Relaxed point defects in BeCdS2 (I-42d)

Each is one defect in a periodic cell, named by the atoms that it adds and removes. Nearby atoms may have rearranged, and its site needn't be the most stable one. Unless it was free, the lattice is the bulk crystal's, which may come from another functional.

P in place of one S atom (Be12Cd12PS23, charge +1), relaxed in r2SCAN+rVV10:
48
Lattice="2.7284 -8.1851 -5.0606 2.7284 8.1851 -5.0606 8.1851 -2.7284 5.0606" pbc="T T T"
Be 5.481 -2.79 -7.575
Cd 8.23 -0.017 -7.559
S 4.79 1.385 -7.119
S 4.087 -3.732 -6.291
S 6.853 -1.799 -6.329
Be 8.18 -2.778 -5.054
Cd 5.586 -0.025 -5.087
Cd 10.933 0.009 -5.025
Cd 5.438 5.501 -5.036
Cd 5.298 -5.406 -4.813
S 12.617 -4.297 -3.894
S 9.175 -1.352 -3.809
S 3.761 -1.206 -3.835
S 7.161 1.417 -3.775
S 3.782 4.026 -3.792
S 7.155 -4.074 -3.737
P 3.562 -7.054 -3.62
Cd 10.903 -2.837 -2.771
Be 2.955 -5.059 -2.68
Cd 5.488 -2.568 -2.563
Be 8.176 -5.426 -2.483
Be 8.168 0.006 -2.539
Be 2.725 0.066 -2.478
Be 8.157 5.426 -2.516
Cd 5.407 2.65 -2.417
S 4.181 -4.286 -1.256
S 9.557 -4.342 -1.282
S 1.369 -1.006 -1.278
S 9.647 0.957 -1.335
S 6.809 4.391 -1.252
S 9.491 -9.948 -1.226
S 6.843 -6.458 -1.213
S 6.8 -0.905 -1.236
S 3.96 1.078 -1.098
Be 10.937 -5.322 -0.05
Cd 8.118 2.602 -0.073
Be 5.482 -5.429 0.004
Cd 8.115 -2.689 -0.031
Be 10.827 5.329 -0.045
Be 5.402 0.026 0.067
Be 10.556 0.226 0.31
S 9.927 -6.68 1.187
S 6.475 -4.082 1.28
S 4.447 -1.39 1.296
S 9.821 -1.35 1.301
S 6.442 1.362 1.329
Cd 8.199 -5.408 2.514
Cd 8.105 0.002 2.662

P in place of one S atom (Be12Cd12PS23, charge +3), loosely relaxed in r2SCAN+rVV10:
48
Lattice="2.7284 -8.1851 -5.0606 2.7284 8.1851 -5.0606 8.1851 -2.7284 5.0606" pbc="T T T"
P 5.943 0.78 -8.268
Be 5.265 -2.657 -7.869
S 6.512 -0.985 -7.122
S 4.344 1.446 -6.969
S 4.171 -3.623 -6.339
Cd 5.671 -5.236 -5.241
Be 2.818 -2.629 -5.056
Cd 5.424 0.079 -4.976
Cd 5.413 5.497 -5.045
Be 8.221 2.753 -4.946
Be 8.479 -2.976 -4.802
S 12.274 -4.347 -4.117
S 9.149 -1.308 -3.93
S 3.772 -1.276 -3.754
S 7.158 1.371 -3.766
S 3.71 4.091 -3.818
S 7.189 -4.048 -3.669
Cd 10.723 -2.92 -2.746
Cd 5.362 2.651 -2.569
Be 2.972 -5.231 -2.465
Be 8.161 -0.055 -2.542
Be 8.234 5.421 -2.5
Be 8.242 -5.449 -2.442
Cd 5.45 -2.629 -2.449
Be 2.706 0.033 -2.448
Cd 6.092 -8.259 -2.335
S 9.65 0.906 -1.391
S 6.663 4.477 -1.369
S 9.52 -9.867 -1.232
S 9.56 -4.41 -1.183
S 1.34 -0.959 -1.18
S 6.863 -0.979 -1.225
S 4.06 1.001 -1.156
S 6.93 -6.382 -1.097
S 4.186 -4.37 -1.141
Cd 7.925 2.474 -0.348
Be 5.5 -0.012 0.048
Be 10.665 5.28 -0.02
Cd 8.331 -8.133 0.143
Cd 8.128 -2.737 0.059
Be 10.54 0.207 0.276
S 4.555 -1.489 1.19
S 10.129 -6.794 1.256
S 9.872 -1.375 1.306
S 6.446 1.345 1.334
S 6.536 -4.155 1.4
Cd 8.337 -5.48 2.564
Cd 8.192 0.041 2.621

P in place of one S atom (Be12Cd12PS23, charge +2, atomic moments summing to 0.6 μB), relaxed in r2SCAN+rVV10:
48
Lattice="2.7284 -8.1851 -5.0606 2.7284 8.1851 -5.0606 8.1851 -2.7284 5.0606" pbc="T T T"
Be 5.464 -2.814 -7.588
Cd 8.327 -0.059 -7.475
S 4.805 1.378 -7.157
S 6.836 -1.765 -6.373
S 4.089 -3.746 -6.28
Be 8.191 -2.754 -5.082
Cd 5.588 -0.05 -5.027
Cd 5.432 5.506 -4.992
Cd 5.36 -5.395 -4.861
S 12.588 -4.321 -3.88
S 7.163 -4.04 -3.759
S 9.175 -1.332 -3.834
S 3.746 -1.214 -3.835
S 7.155 1.426 -3.783
S 3.777 4.018 -3.79
P 3.5 -7.03 -3.633
Cd 10.843 -2.876 -2.802
Be 2.907 -4.999 -2.582
Cd 5.491 -2.557 -2.565
Be 8.182 -5.409 -2.511
Be 8.168 0.009 -2.543
Be 2.719 0.065 -2.479
Be 8.181 5.417 -2.499
Cd 5.404 2.654 -2.414
S 9.544 -4.357 -1.274
S 1.381 -1.029 -1.271
S 9.648 0.948 -1.341
S 6.814 4.403 -1.258
S 9.522 -9.938 -1.186
S 6.818 -6.419 -1.24
S 4.183 -4.258 -1.23
S 6.807 -0.9 -1.241
S 3.969 1.062 -1.105
Cd 8.106 2.582 -0.096
Cd 8.193 -8.15 0.021
Be 5.466 -5.407 0.022
Be 10.936 -5.328 -0.049
Cd 8.119 -2.684 -0.037
Be 10.824 5.23 -0.047
Be 5.42 0.032 0.058
Be 10.55 0.218 0.309
S 9.932 -6.692 1.185
S 6.484 -4.077 1.285
S 4.476 -1.39 1.296
S 9.822 -1.357 1.303
S 6.44 1.367 1.327
Cd 8.197 -5.414 2.518
Cd 8.108 0.003 2.636

P in place of one S atom (Be24Cd24PS47, charge -1), relaxed in r2SCAN+rVV10:
96
Lattice="8.1851 8.1851 5.0606 8.1851 -8.1851 -5.0606 -5.4567 5.4567 -10.1213" pbc="T T T"
P 3.671 -1.36 -13.913
Be 2.72 0.002 -12.638
S 1.326 -0.983 -11.345
S 4.076 1.032 -11.347
Cd 2.745 -2.72 -10.179
Be 5.454 0.003 -10.117
Cd 2.716 2.744 -10.1
Cd 8.163 2.714 -10.123
Cd -2.739 2.78 -10.1
Be -0.02 5.456 -10.12
S 4.436 -1.369 -8.856
S 9.88 4.062 -8.867
S 1.001 6.824 -8.853
S 6.479 6.826 -8.856
S 6.468 -4.11 -8.836
S 0.999 1.37 -8.835
S 6.454 1.37 -8.841
S -1.016 4.106 -8.829
S 4.439 4.114 -8.84
Cd -2.811 5.525 -7.669
Be 5.45 -2.733 -7.593
Cd 2.725 -0.003 -7.598
Cd 8.182 -0.002 -7.602
Be -0.011 2.741 -7.583
Be 5.455 2.744 -7.582
Be 10.908 2.731 -7.581
Cd 2.71 5.467 -7.584
Cd 8.22 5.474 -7.596
Be -0.021 8.192 -7.588
Be 5.463 8.191 -7.59
S 4.095 -3.749 -6.32
S 6.808 -1.705 -6.332
S -1.368 1.721 -6.313
S 4.086 1.723 -6.324
S 9.534 1.711 -6.324
S 1.358 3.747 -6.316
S 12.282 3.715 -6.313
S 6.828 3.757 -6.327
S -1.356 7.18 -6.303
S 4.091 7.179 -6.329
S 1.363 9.203 -6.34
S 6.795 9.22 -6.304
Be 8.178 -8.179 -5.07
Cd 5.49 -5.467 -5.058
Be 8.178 -2.723 -5.069
Cd 5.452 0.006 -5.057
Cd 10.895 -0.007 -5.064
Be 2.723 2.735 -5.056
Be 8.183 2.737 -5.058
Cd -0.024 5.452 -5.052
Cd 5.456 5.46 -5.066
Be 2.726 8.201 -5.069
Cd -0.004 0.006 -5.049
Be 13.628 2.724 -5.049
Be 8.155 8.198 -5.038
S 7.151 -4.056 -3.783
S 3.728 -1.36 -3.808
S 9.191 -1.364 -3.789
S 1.71 1.375 -3.793
S 7.17 1.373 -3.792
S 12.606 1.352 -3.799
S 3.736 4.106 -3.799
S 9.203 4.109 -3.805
S 1.719 6.834 -3.81
S 7.149 6.829 -3.775
S 3.739 9.559 -3.799
Cd 10.902 -2.771 -2.547
Cd 5.433 -2.71 -2.523
Be 2.725 0.004 -2.531
Be 8.181 0.002 -2.527
Be 13.612 -0.012 -2.541
Cd 0.018 2.729 -2.47
Cd 5.436 2.731 -2.521
Cd 10.909 2.74 -2.535
Be 2.717 5.471 -2.535
Be 8.182 5.459 -2.532
Cd 5.44 8.204 -2.518
S 1.348 -1.024 -1.299
S 6.82 -1.005 -1.253
S 12.251 -1.032 -1.275
S 4.096 1.009 -1.278
S 9.548 1.02 -1.264
S 14.971 0.988 -1.301
S 6.818 4.444 -1.271
S 1.37 4.48 -1.274
S 4.088 6.473 -1.267
S 9.542 6.472 -1.262
Be 10.916 0.004 0.002
Cd 8.17 2.723 0
Be 5.448 5.45 -0.003
Be 10.911 5.451 -0.005
Cd 2.643 2.669 0.083
S 4.441 4.087 1.243
S 9.897 4.081 1.252
S 6.454 6.82 1.252
Cd 8.175 5.449 2.51

P in place of one S atom (Be24Cd24PS47, atomic moments summing to 0.5 μB), relaxed in r2SCAN+rVV10:
96
Lattice="8.1851 8.1851 5.0606 8.1851 -8.1851 -5.0606 -5.4567 5.4567 -10.1213" pbc="T T T"
P 3.609 -1.365 -13.912
Be 2.687 0.022 -12.581
S 1.332 -1.008 -11.337
S 4.076 1.027 -11.341
Be 5.452 -5.427 -10.142
Cd 2.728 -2.724 -10.108
Be 5.45 0.006 -10.099
Cd 2.719 2.742 -10.083
Cd 8.16 2.716 -10.135
Be 5.458 5.455 -10.118
S 6.468 -4.092 -8.851
S -1.004 4.084 -8.864
S 9.873 4.081 -8.868
S 4.445 -1.366 -8.841
S 1.005 1.363 -8.834
S 6.466 1.366 -8.836
S 4.447 4.103 -8.838
S 1.011 6.817 -8.85
S 6.47 6.819 -8.849
Cd -2.687 5.538 -7.678
Be 5.461 -2.731 -7.583
Cd 2.724 -0.006 -7.583
Cd 8.19 0.01 -7.578
Be -0.002 2.73 -7.58
Be 5.457 2.734 -7.576
Be 10.911 2.747 -7.599
Cd 2.725 5.461 -7.579
Cd 8.189 5.462 -7.582
Be 0.011 8.188 -7.575
Be 5.455 8.183 -7.582
S 12.295 3.806 -6.378
S 4.095 -3.746 -6.321
S 6.837 -1.728 -6.323
S -1.371 1.724 -6.322
S 4.094 1.711 -6.319
S 9.558 1.733 -6.319
S 1.363 3.742 -6.318
S 6.82 3.746 -6.313
S -1.352 7.187 -6.298
S 4.091 7.172 -6.312
S 1.373 9.192 -6.312
S 6.808 9.202 -6.309
Cd 5.464 -0.011 -5.062
Cd 10.899 -0.01 -5.064
Be 2.728 2.724 -5.057
Be 8.186 2.733 -5.054
Cd 5.437 10.923 -5.058
Be 8.188 -2.749 -5.044
Cd -0.001 5.454 -5.047
Cd 5.451 5.455 -5.049
Be 2.729 8.177 -5.038
Be 8.16 8.191 -5.028
S 7.149 -4.085 -3.775
S 3.736 -1.367 -3.806
S 9.198 -1.374 -3.792
S 1.715 1.359 -3.8
S 7.177 1.359 -3.796
S 12.608 1.383 -3.827
S 3.736 4.086 -3.788
S 9.196 4.097 -3.788
S 1.714 6.805 -3.764
S 7.153 6.824 -3.771
S 3.738 9.552 -3.783
Be 13.615 0.003 -2.562
Cd 10.897 -2.752 -2.522
Cd 5.433 -2.719 -2.516
Be 2.721 -0.011 -2.538
Be 8.188 -0.007 -2.531
Cd 0.003 2.719 -2.535
Cd 5.456 2.724 -2.535
Cd 10.908 2.727 -2.523
Be 2.724 5.423 -2.499
Be 8.179 5.457 -2.521
Cd 5.44 8.187 -2.511
S 1.347 -1.033 -1.295
S 6.831 -1.019 -1.262
S 12.264 -1.015 -1.279
S 4.107 0.99 -1.282
S 9.549 1.006 -1.264
S 14.972 1.007 -1.305
S 6.818 4.434 -1.261
S 4.084 6.456 -1.254
S 9.542 6.466 -1.257
S 1.384 4.378 -1.203
Be 5.466 -0.009 -0.006
Cd 8.181 2.715 -0.001
Cd 13.643 2.717 0.004
Be 5.455 5.45 0.001
Be 10.91 5.449 -0.001
Cd 8.177 8.188 0.003
Cd 2.769 2.637 0.099
S 4.456 4.094 1.283
S 9.9 4.079 1.26
S 6.46 6.82 1.255
Cd 8.173 5.438 2.507
Be 8.14 8.157 5.005
